Relaxed structures: MgTl2SnS4

In MgTl2SnS4, one Sn atom in 4 was replaced by Ti, Ga or Sb. All runs used one cell of 32 atoms, in which the atoms and the lattice relaxed.

MgTl2SnS4 (I-42m), relaxed in vdW-DF3-opt1 (Quantum ESPRESSO):
{"group": "I-42m", "cell": {"a": 7.746, "c": 6.53}, "sites": [["Mg", "2a", 0, 0, 0], ["S", "8i", 0.1681, 0.1681, 0.7422], ["Sn", "2b", 0, 0, 0.5], ["Tl", "4c", 0, 0.5, 0]]}

Ti substituting for Sn in MgTl2SnS4 (I-42m), 1 in 4, relaxed in r2SCAN (our DFT code):
{"group": "I-4m2", "cell": {"a": 11.183, "c": 13.047}, "sites": [["Mg", "4e", 0, 0, 0.2458], ["Mg", "4f", 0, 0.5, 0.5002], ["S", "8i", 0, 0.1584, 0.11], ["S", "8i", 0, 0.1621, 0.6231], ["S", "8i", 0, 0.3362, 0.8703], ["S", "8i", 0, 0.3365, 0.3707], ["Sn", "2b", 0, 0, 0.5], ["Sn", "2c", 0, 0.5, 0.25], ["Sn", "2d", 0, 0.5, 0.75], ["Ti", "2a", 0, 0, 0], ["Tl", "8g", 0.2465, 0.2465, 0], ["Tl", "8h", 0.2493, 0.2507, 0.25]]}

Ti substituting for Sn in MgTl2SnS4 (I-42m), 1 in 4, relaxed in PBEsol (our DFT code):
{"group": "I-4m2", "cell": {"a": 10.931, "c": 12.943}, "sites": [["Mg", "4e", 0, 0, 0.2452], ["Mg", "4f", 0, 0.5, 0.5003], ["S", "8i", 0, 0.1628, 0.109], ["S", "8i", 0, 0.1667, 0.6237], ["S", "8i", 0, 0.3311, 0.8704], ["S", "8i", 0, 0.3317, 0.3709], ["Sn", "2b", 0, 0, 0.5], ["Sn", "2c", 0, 0.5, 0.25], ["Sn", "2d", 0, 0.5, 0.75], ["Ti", "2a", 0, 0, 0], ["Tl", "8g", 0.2469, 0.2469, 0], ["Tl", "8h", 0.2489, 0.2511, 0.25]]}

Ti substituting for Sn in MgTl2SnS4 (I-42m), 1 in 4, relaxed in r2SCAN+rVV10 (our DFT code):
{"group": "I-4m2", "cell": {"a": 11.045, "c": 12.983}, "sites": [["Mg", "4e", 0, 0, 0.2457], ["Mg", "4f", 0, 0.5, 0.5003], ["S", "8i", 0, 0.1605, 0.1103], ["S", "8i", 0, 0.1643, 0.6233], ["S", "8i", 0, 0.3339, 0.8705], ["S", "8i", 0, 0.3343, 0.371], ["Sn", "2b", 0, 0, 0.5], ["Sn", "2c", 0, 0.5, 0.25], ["Sn", "2d", 0, 0.5, 0.75], ["Ti", "2a", 0, 0, 0], ["Tl", "8g", 0.2476, 0.2476, 0], ["Tl", "8h", 0.2492, 0.2508, 0.25]]}

Ti substituting for Sn in MgTl2SnS4 (I-42m), 1 in 4, relaxed in HSE06 (our DFT code):
{"group": "I-4m2", "cell": {"a": 11.24, "c": 13.07}, "sites": [["Mg", "4e", 0, 0, 0.2459], ["Mg", "4f", 0, 0.5, 0.5], ["S", "8i", 0, 0.1568, 0.1093], ["S", "8i", 0, 0.1604, 0.6228], ["S", "8i", 0, 0.3378, 0.8699], ["S", "8i", 0, 0.3381, 0.3702], ["Sn", "2b", 0, 0, 0.5], ["Sn", "2c", 0, 0.5, 0.25], ["Sn", "2d", 0, 0.5, 0.75], ["Ti", "2a", 0, 0, 0], ["Tl", "8g", 0.2453, 0.2453, 0], ["Tl", "8h", 0.2496, 0.2504, 0.25]]}

Ga substituting for Sn in MgTl2SnS4 (I-42m), 1 in 4, relaxed in r2SCAN (our DFT code):
{"group": "I-4m2", "cell": {"a": 11.008, "c": 13.12}, "sites": [["Ga", "2a", 0, 0, 0], ["Mg", "4e", 0, 0, 0.2452], ["Mg", "4f", 0, 0.5, 0], ["S", "8i", 0, 0.161, 0.1129], ["S", "8i", 0, 0.1648, 0.6221], ["S", "8i", 0, 0.3343, 0.8704], ["S", "8i", 0, 0.3344, 0.3706], ["Sn", "2b", 0, 0, 0.5], ["Sn", "2c", 0, 0.5, 0.25], ["Sn", "2d", 0, 0.5, 0.75], ["Tl", "8g", 0.2385, 0.2385, 0], ["Tl", "8h", 0.2472, 0.2528, 0.25]]}

Ga substituting for Sn in MgTl2SnS4 (I-42m), 1 in 4, relaxed in PBEsol (our DFT code):
{"group": "I-4m2", "cell": {"a": 10.745, "c": 13.03}, "sites": [["Ga", "2a", 0, 0, 0], ["Mg", "4e", 0, 0, 0.2447], ["Mg", "4f", 0, 0.5, 0.5001], ["S", "8i", 0, 0.1661, 0.1127], ["S", "8i", 0, 0.1699, 0.6223], ["S", "8i", 0, 0.3289, 0.8705], ["S", "8i", 0, 0.3292, 0.371], ["Sn", "2b", 0, 0, 0.5], ["Sn", "2c", 0, 0.5, 0.25], ["Sn", "2d", 0, 0.5, 0.75], ["Tl", "8g", 0.2412, 0.2412, 0], ["Tl", "8h", 0.2474, 0.2526, 0.25]]}

Ga substituting for Sn in MgTl2SnS4 (I-42m), 1 in 4, relaxed in vdW-DF3-opt1 (Quantum ESPRESSO):
{"group": "I-4m2", "cell": {"a": 10.783, "c": 13.055}, "sites": [["Ga", "2a", 0, 0, 0], ["Mg", "4e", 0, 0, 0.2447], ["Mg", "4f", 0, 0.5, 0.5002], ["S", "8i", 0, 0.1658, 0.1133], ["S", "8i", 0, 0.1696, 0.6226], ["S", "8i", 0, 0.3293, 0.8709], ["S", "8i", 0, 0.3296, 0.3715], ["Sn", "2b", 0, 0, 0.5], ["Sn", "2c", 0, 0.5, 0.25], ["Sn", "2d", 0, 0.5, 0.75], ["Tl", "8g", 0.2417, 0.2417, 0], ["Tl", "8h", 0.2473, 0.2527, 0.25]]}

Ga substituting for Sn in MgTl2SnS4 (I-42m), 1 in 4, relaxed in r2SCAN+rVV10 (our DFT code):
{"group": "I-4m2", "cell": {"a": 10.869, "c": 13.059}, "sites": [["Ga", "2a", 0, 0, 0], ["Mg", "4e", 0, 0, 0.2449], ["Mg", "4f", 0, 0.5, 0.5001], ["S", "8i", 0, 0.1633, 0.1131], ["S", "8i", 0, 0.1671, 0.6223], ["S", "8i", 0, 0.3319, 0.8705], ["S", "8i", 0, 0.3321, 0.371], ["Sn", "2b", 0, 0, 0.5], ["Sn", "2c", 0, 0.5, 0.25], ["Sn", "2d", 0, 0.5, 0.75], ["Tl", "8g", 0.2404, 0.2404, 0], ["Tl", "8h", 0.2474, 0.2526, 0.25]]}

Ga substituting for Sn in MgTl2SnS4 (I-42m), 1 in 4, relaxed in HSE06 (our DFT code):
{"group": "I-4m2", "cell": {"a": 11.046, "c": 13.132}, "sites": [["Ga", "2a", 0, 0, 0], ["Mg", "4e", 0, 0, 0.2457], ["Mg", "4f", 0, 0.5, 0.0002], ["S", "8i", 0, 0.1602, 0.1129], ["S", "8i", 0, 0.1635, 0.6217], ["S", "8i", 0, 0.3356, 0.8701], ["S", "8i", 0, 0.3357, 0.3702], ["Sn", "2b", 0, 0, 0.5], ["Sn", "2c", 0, 0.5, 0.25], ["Sn", "2d", 0, 0.5, 0.75], ["Tl", "8g", 0.2369, 0.2369, 0], ["Tl", "8h", 0.247, 0.253, 0.25]]}

Sb substituting for Sn in MgTl2SnS4 (I-42m), 1 in 4, spin-polarized, relaxed in r2SCAN (our DFT code):
{"group": "I-4m2", "cell": {"a": 11.18, "c": 13.197}, "sites": [["Mg", "4e", 0, 0, 0.2525], ["Mg", "4f", 0, 0.5, 0.5006], ["S", "8i", 0, 0.1638, 0.6191], ["S", "8i", 0, 0.1664, 0.1272], ["S", "8i", 0, 0.3369, 0.8703], ["S", "8i", 0, 0.3373, 0.3709], ["Sb", "2a", 0, 0, 0], ["Sn", "2b", 0, 0, 0.5], ["Sn", "2c", 0, 0.5, 0.25], ["Sn", "2d", 0, 0.5, 0.75], ["Tl", "8g", 0.2488, 0.2488, 0.5], ["Tl", "8h", 0.2485, 0.2515, 0.25]]}

Sb substituting for Sn in MgTl2SnS4 (I-42m), 1 in 4, spin-polarized, relaxed in PBEsol (our DFT code):
{"group": "I-4m2", "cell": {"a": 10.918, "c": 13.093}, "sites": [["Mg", "4e", 0, 0, 0.2522], ["Mg", "4f", 0, 0.5, 0.5006], ["S", "8i", 0, 0.1688, 0.6195], ["S", "8i", 0, 0.1715, 0.1267], ["S", "8i", 0, 0.3318, 0.8704], ["S", "8i", 0, 0.3323, 0.3712], ["Sb", "2a", 0, 0, 0], ["Sn", "2b", 0, 0, 0.5], ["Sn", "2c", 0, 0.5, 0.25], ["Sn", "2d", 0, 0.5, 0.75], ["Tl", "8g", 0.2492, 0.2492, 0.5], ["Tl", "8h", 0.2485, 0.2515, 0.25]]}

Sb substituting for Sn in MgTl2SnS4 (I-42m), 1 in 4, spin-polarized, relaxed in r2SCAN+rVV10 (our DFT code):
{"group": "I-4m2", "cell": {"a": 11.04, "c": 13.13}, "sites": [["Mg", "4e", 0, 0, 0.2524], ["Mg", "4f", 0, 0.5, 0.5005], ["S", "8i", 0, 0.1661, 0.6195], ["S", "8i", 0, 0.1688, 0.1272], ["S", "8i", 0, 0.3346, 0.8706], ["S", "8i", 0, 0.335, 0.3712], ["Sb", "2a", 0, 0, 0], ["Sn", "2b", 0, 0, 0.5], ["Sn", "2c", 0, 0.5, 0.25], ["Sn", "2d", 0, 0.5, 0.75], ["Tl", "8g", 0.2493, 0.2493, 0.5], ["Tl", "8h", 0.2487, 0.2513, 0.25]]}

Sb substituting for Sn in MgTl2SnS4 (I-42m), 1 in 4, spin-polarized, relaxed in HSE06 (our DFT code):
{"group": "I-4m2", "cell": {"a": 11.24, "c": 13.224}, "sites": [["Mg", "4e", 0, 0, 0.2524], ["Mg", "4f", 0, 0.5, 0.5006], ["S", "8i", 0, 0.1621, 0.6186], ["S", "8i", 0, 0.1645, 0.1266], ["S", "8i", 0, 0.3386, 0.8699], ["S", "8i", 0, 0.339, 0.3704], ["Sb", "2a", 0, 0, 0], ["Sn", "2b", 0, 0, 0.5], ["Sn", "2c", 0, 0.5, 0.25], ["Sn", "2d", 0, 0.5, 0.75], ["Tl", "8g", 0.2482, 0.2482, 0.5], ["Tl", "8h", 0.248, 0.252, 0.25]]}
